Relaxed point defects in Cu2HgSnSe2S2 (C2)

Each is one defect in a periodic cell, named by the atoms that it adds and removes. Nearby atoms may have rearranged, and its site needn't be the most stable one. Unless it was free, the lattice is the bulk crystal's, which may come from another functional.

One interstitial Pt atom (Cu12Hg6PtS12Se12Sn6, charge +4), loosely relaxed in r2SCAN:
49
Lattice="3.6998 -8.5722 5.1185 3.6998 8.5722 5.1185 -5.1469 0 10.2438" pbc="T T T"
S 0.868 1.377 2.096
Cu 1.214 -2.791 3.623
Cu 1.281 2.869 3.732
Se -0.489 -1.324 4.497
Hg 3.217 -5.612 4.966
Hg 3.693 5.681 5.176
Se 1.384 -4.109 5.715
Se 1.595 1.481 5.696
Cu -0.143 -0.002 6.511
S 4.423 -1.47 7.123
S -1.807 1.416 7.114
S 4.405 4.227 7.167
Sn 2.443 -2.82 7.68
Sn 2.404 2.891 7.682
Sn -3.814 0.171 7.841
S 0.415 -1.489 8.157
S 0.42 4.252 8.224
Cu -1.269 -2.878 8.795
Cu 4.952 -0.026 8.8
Cu -1.27 2.861 8.799
Se 3.226 -4.235 9.659
Se -2.995 -1.444 9.685
Se 3.215 1.472 9.674
Hg 1.117 -5.781 10.173
Hg 1.373 -0.348 10.178
Hg 1.079 5.748 10.249
Pt -3.143 2.015 10.417
Se -0.986 -4.265 10.784
Se 5.277 -1.386 10.79
Se -0.737 1.446 10.838
Cu 3.568 -2.886 11.67
Cu -2.594 -0.126 11.684
Cu 3.475 2.815 11.682
S 1.838 4.282 12.25
S 1.873 -1.52 12.366
Sn 6.094 0.059 12.743
Sn -0.136 -2.896 12.76
Sn -0.134 2.982 12.866
S 4.084 1.365 13.296
S -2.127 -1.533 13.359
S -2.167 4.261 13.371
Cu 2.419 -0.008 13.986
Se 0.658 1.481 14.765
Se 0.765 -4.18 14.918
Hg -1.442 -0.016 15.359
Se 2.765 -1.267 16.04
Cu 0.946 2.856 16.728
Cu 1.081 -2.774 16.889
S 1.426 1.375 18.352

One interstitial Pt atom (Cu12Hg6PtS12Se12Sn6, charge +2), relaxed in r2SCAN:
49
Lattice="3.6998 -8.5722 5.1185 3.6998 8.5722 5.1185 -5.1469 0 10.2438" pbc="T T T"
S 0.864 1.366 2.211
Cu 1.231 -2.8 3.674
Cu 1.338 2.9 3.859
Se -0.472 -1.275 4.504
Hg 3.172 -5.717 4.739
Hg 3.708 -0.016 5.144
Hg 3.75 5.863 5.314
Se 1.354 -4.117 5.724
Se 1.609 1.507 5.776
Cu -0.134 -0.025 6.547
S 4.449 -1.488 7.13
S -1.814 1.395 7.171
S 4.465 4.246 7.172
Sn 2.365 -8.403 7.684
Sn 2.465 -2.844 7.671
Sn -3.81 0.087 7.741
Sn 2.463 2.95 7.731
S 0.475 -1.466 8.193
S 0.476 4.283 8.221
Cu -1.23 -2.825 8.823
Cu 4.895 -0.047 8.803
Cu -1.133 2.796 8.818
Se 3.246 -4.173 9.73
Se -2.973 -1.333 9.694
Se 3.225 1.48 9.684
Hg 1.144 -5.703 10.298
Hg 1.135 -0.097 10.262
Hg 1.186 5.707 10.265
Se -0.97 -4.186 10.833
Se 5.275 -1.297 10.843
Se -0.926 1.481 10.853
Cu 3.584 -2.812 11.718
Cu -2.657 -0.003 11.717
Cu 3.47 2.814 11.708
S 1.858 -1.465 12.333
S 1.845 4.293 12.316
Sn -0.171 -2.763 12.813
Sn -0.115 2.926 12.811
S -2.166 -1.467 13.373
S 4.067 1.438 13.396
S -2.066 4.306 13.464
Cu 2.404 -0.004 13.971
Se 0.895 -4.19 14.743
Se 0.662 1.486 14.766
Se 2.773 -1.344 15.99
Pt -0.085 -5.151 16.718
Cu 1.002 2.875 16.709
Cu 1.088 -2.857 16.794
S 1.443 1.289 18.286

One interstitial Pt atom (Cu12Hg6PtS12Se12Sn6), loosely relaxed in r2SCAN:
49
Lattice="3.6998 -8.5722 5.1185 3.6998 8.5722 5.1185 -5.1469 0 10.2438" pbc="T T T"
S 0.696 1.44 2.016
Cu 1.282 -2.853 3.675
Cu 1.044 2.767 3.794
Se -0.386 -1.237 4.491
Se 1.586 -4.194 5.688
Se 1.614 1.349 5.679
Cu -0.181 0.009 6.61
S 4.472 -1.558 7.198
S -1.884 1.402 7.189
S 4.403 4.241 7.172
Sn 2.414 -8.46 7.604
Sn 2.444 2.821 7.582
Sn 2.385 -2.773 7.678
S 0.355 4.073 7.996
S 0.372 -1.467 8.23
Cu -1.445 -2.787 8.81
Cu 4.956 -0.011 8.791
Cu -1.351 2.841 8.872
Hg 1.43 5.647 9.54
Se 3.196 1.453 9.618
Se 3.096 -4.227 9.662
Se -3.08 -1.285 9.757
Hg 1.004 -5.779 10.282
Hg 1.078 -0.05 10.273
Se 5.27 -1.368 10.813
Se -1.024 -4.172 10.857
Se -1 1.492 10.866
Cu 3.536 -2.855 11.618
Cu 3.648 2.78 11.566
Cu -2.724 0.042 11.765
Pt 0.216 5.461 11.86
S 1.841 -1.49 12.288
S 2.024 4.104 12.469
Sn -0.158 -2.811 12.839
Sn -0.221 3.009 12.796
Sn -0.205 -8.449 12.873
S 4.108 1.379 13.306
S -2.148 -1.47 13.353
S -2.345 4.08 13.553
Cu 2.336 0.07 13.827
Se 0.709 -4.172 14.843
Se 0.619 1.509 14.764
Hg -1.42 -5.659 15.324
Hg -1.323 -0.122 15.408
Hg -1.445 5.681 15.356
Se 2.619 -1.247 16.007
Cu 0.967 2.858 16.78
Cu 1.225 -2.987 17.011
S 1.48 1.445 18.486

One interstitial Pt atom (Cu12Hg6PtS12Se12Sn6, charge +1, atomic moments summing to 0.9 μB), loosely relaxed in r2SCAN:
49
Lattice="3.6998 -8.5722 5.1185 3.6998 8.5722 5.1185 -5.1469 0 10.2438" pbc="T T T"
S 0.864 1.341 2.26
Cu 1.251 -2.813 3.683
Cu 1.328 2.931 3.874
Se -0.476 -1.298 4.51
Hg 3.197 -5.756 4.725
Hg 3.705 -0.022 5.141
Hg 3.742 5.849 5.293
Se 1.371 -4.127 5.725
Se 1.621 1.504 5.784
Cu -0.134 -0.026 6.549
S 4.424 -1.476 7.15
S -1.809 1.397 7.17
S 4.468 4.254 7.173
Sn 2.386 -8.4 7.704
Sn 2.458 -2.847 7.669
Sn -3.81 0.094 7.722
Sn 2.469 2.949 7.73
S 0.466 -1.477 8.191
S 0.485 4.287 8.215
Cu -1.243 -2.827 8.833
Cu 4.888 -0.038 8.819
Cu -1.123 2.796 8.804
Se 3.231 -4.168 9.737
Se -2.978 -1.322 9.691
Se 3.22 1.492 9.689
Hg 1.129 -0.087 10.242
Hg 1.134 -5.718 10.29
Hg 1.177 5.713 10.268
Se -0.964 -4.182 10.843
Se -0.92 1.49 10.845
Se 5.281 -1.29 10.856
Cu 3.577 -2.807 11.719
Cu -2.646 -0.008 11.707
Cu 3.469 2.822 11.708
S 1.853 -1.445 12.313
S 1.84 4.287 12.323
Sn -0.157 -2.762 12.828
Sn -0.124 2.933 12.815
S -2.157 -1.469 13.368
S 4.068 1.431 13.383
S -2.062 4.31 13.458
Cu 2.403 -0.007 13.973
Se 0.935 -4.141 14.741
Se 0.657 1.488 14.758
Se 2.76 -1.343 15.996
Pt -0.063 -5.211 16.674
Cu 0.995 2.882 16.698
Cu 1.045 -2.844 16.833
S 1.428 1.277 18.256

One interstitial Pt atom (Cu12Hg6PtS12Se12Sn6, charge +3, atomic moments summing to 0.9 μB), loosely relaxed in r2SCAN:
49
Lattice="3.6998 -8.5722 5.1185 3.6998 8.5722 5.1185 -5.1469 0 10.2438" pbc="T T T"
S 0.87 1.357 2.125
Cu 1.195 -2.788 3.614
Cu 1.298 2.869 3.734
Se -0.498 -1.311 4.485
Hg 3.207 -5.593 4.909
Hg 3.702 5.687 5.149
Se 1.38 -4.104 5.704
Se 1.599 1.484 5.702
Cu -0.138 -0.004 6.502
S 4.426 -1.488 7.115
S -1.799 1.413 7.134
S 4.394 4.232 7.159
Sn 2.397 -8.493 7.61
Sn 2.441 -2.818 7.673
Sn 2.405 2.889 7.687
S 0.413 -1.487 8.154
S 0.416 4.236 8.235
Cu -1.261 -2.889 8.796
Cu 4.927 -0.053 8.804
Cu -1.279 2.854 8.841
Se 3.233 -4.234 9.653
Se -2.989 -1.44 9.676
Se 3.219 1.465 9.675
Hg 1.13 -5.785 10.194
Hg 1.366 -0.356 10.195
Hg 1.082 5.747 10.253
Pt -3.182 2.072 10.449
Se -0.98 -4.26 10.794
Se 5.278 -1.395 10.799
Se -0.736 1.41 10.853
Cu 3.574 -2.9 11.677
Cu -2.591 -0.109 11.676
Cu 3.478 2.818 11.679
S 1.835 4.271 12.255
S 1.887 -1.526 12.378
Sn -0.145 -2.874 12.766
Sn -0.133 2.955 12.847
Sn -0.121 -8.376 12.98
S -2.139 -1.532 13.349
S 4.089 1.377 13.298
S -2.154 4.251 13.355
Cu 2.429 -0.007 13.993
Se 0.662 1.479 14.766
Se 0.775 -4.147 14.89
Hg -1.442 -0.025 15.354
Se 2.785 -1.255 16.055
Cu 0.941 2.866 16.728
Cu 1.099 -2.771 16.878
S 1.397 1.344 18.329
